Relaxed structures: K2PbCr2O8

One point defect at a time was put into K2PbCr2O8: O vacancy (site 1 of 2); Pb-on-Cr antisite. The perfect cell has 26 atoms. Its lattice was held, and the atoms relaxed.

K2PbCr2O8 (R-3m), relaxed in r2SCAN:
{"group": "R-3m", "cell": {"a": 5.693, "c": 20.885}, "sites": [["Cr", "6c", 0, 0, 0.4006], ["K", "6c", 0, 0, 0.1983], ["O", "6c", 0, 0, 0.3231], ["O", "18h", 0.0165, 0.5082, 0.2406], ["Pb", "3a", 0, 0, 0]]}

K2PbCr2O8 (R-3m), relaxed in PBEsol:
{"group": "R-3m", "cell": {"a": 5.687, "c": 20.764}, "sites": [["Cr", "6c", 0, 0, 0.4], ["K", "6c", 0, 0, 0.198], ["O", "6c", 0, 0, 0.322], ["O", "18h", 0.0152, 0.5076, 0.2411], ["Pb", "3a", 0, 0, 0]]}

A neutral O vacancy (site 1 of 2) in K2PbCr2O8 (R-3m), 26-atom cell, spin-polarized, relaxed in r2SCAN:
25
Lattice="-5.6928 0 0 2.8464 -4.9301 0 0 3.2867 13.9234" pbc="T T T"
Pb 0 0 0.021
O 0 -3.287 0.194
Cr -2.846 -1.643 1.393
O -2.846 -3.209 1.919
O -4.202 -0.861 1.919
O -1.49 -0.861 1.919
K 0 -3.287 2.828
K 0 0 4.159
O -1.5 -2.421 4.959
O 1.5 -2.421 4.959
O -2.846 -0.088 4.959
Cr -2.846 -1.643 5.49
O -2.846 -1.643 7.124
Pb -2.846 1.643 7.193
Cr 0 0 8.793
O 0 -1.673 8.864
O -4.244 0.836 8.864
O -1.449 0.836 8.864
K -2.846 -1.643 9.739
K -2.846 1.643 11.104
O -1.349 -0.779 11.954
O 1.349 -0.779 11.954
O 0 1.558 11.954
Cr 0 0 12.496
O -2.846 1.643 13.699

A neutral O vacancy (site 1 of 2) in K2PbCr2O8 (R-3m), 26-atom cell, spin-polarized, relaxed in PBEsol:
25
Lattice="-5.6869 0 0 2.8434 -4.925 0 0 3.2833 13.8424" pbc="T T T"
Pb 0 0 0.007
O 0 -3.283 0.217
Cr -2.843 -1.642 1.376
O -2.843 -3.211 1.904
O -4.203 -0.857 1.904
O -1.484 -0.857 1.904
K 0 -3.283 2.813
K 0 0 4.132
O -1.489 -2.424 4.954
O 1.489 -2.424 4.954
O -2.843 -0.078 4.954
Cr -2.843 -1.642 5.48
O -2.843 -1.642 7.111
Pb -2.843 1.642 7.094
Cr 0 0 8.698
O 0 -1.667 8.795
O -4.243 0.833 8.795
O -1.443 0.833 8.795
K -2.843 -1.642 9.687
K -2.843 1.642 11.027
O -1.355 -0.782 11.901
O 1.355 -0.782 11.901
O 0 1.565 11.901
Cr 0 0 12.439
O -2.843 1.642 13.6

A neutral Pb-on-Cr antisite in K2PbCr2O8 (R-3m), 26-atom cell, spin-polarized, relaxed in r2SCAN:
26
Lattice="-5.6928 0 0 2.8464 -4.9301 0 0 3.2867 13.9234" pbc="T T T"
Pb 0 0 0.2
O 0 -3.287 0.288
Pb -2.846 -1.643 1.268
O -2.846 -3.519 1.97
O -4.471 -0.706 1.97
O -1.222 -0.706 1.97
K 0 -3.287 2.89
K 0 0 4.216
O -1.495 -2.423 5.056
O 1.495 -2.423 5.056
O -2.846 -0.083 5.056
Cr -2.846 -1.643 5.593
O 0 0 6.737
Pb 0 -3.287 6.948
O -2.846 -1.643 7.211
Cr 0 0 8.351
O 0 -1.561 8.874
O -4.341 0.781 8.874
O -1.352 0.781 8.874
K -2.846 -1.643 9.853
K -2.846 1.643 10.868
O -1.35 -0.779 12.041
O 1.35 -0.779 12.041
O 0 1.558 12.041
Cr 0 0 12.578
O -2.846 1.643 13.216

A neutral Pb-on-Cr antisite in K2PbCr2O8 (R-3m), 26-atom cell, spin-polarized, relaxed in PBEsol:
26
Lattice="-5.6869 0 0 2.8434 -4.925 0 0 3.2833 13.8424" pbc="T T T"
Pb 0 0 0.117
O 0 -3.283 0.3
Pb -2.843 -1.642 1.275
O -2.843 -3.541 1.948
O -4.488 -0.692 1.948
O -1.199 -0.692 1.948
K 0 -3.283 2.88
K 0 0 4.188
O -1.488 -2.424 5.04
O 1.488 -2.424 5.04
O -2.843 -0.077 5.04
Cr -2.843 -1.642 5.577
O 0 0 6.683
Pb 0 -3.283 6.916
O -2.843 -1.642 7.195
Cr 0 0 8.297
O 0 -1.567 8.82
O -4.33 0.783 8.82
O -1.357 0.783 8.82
K -2.843 -1.642 9.795
K -2.843 1.642 10.814
O -1.354 -0.782 11.973
O 1.354 -0.782 11.973
O 0 1.564 11.973
Cr 0 0 12.512
O -2.843 1.642 13.14
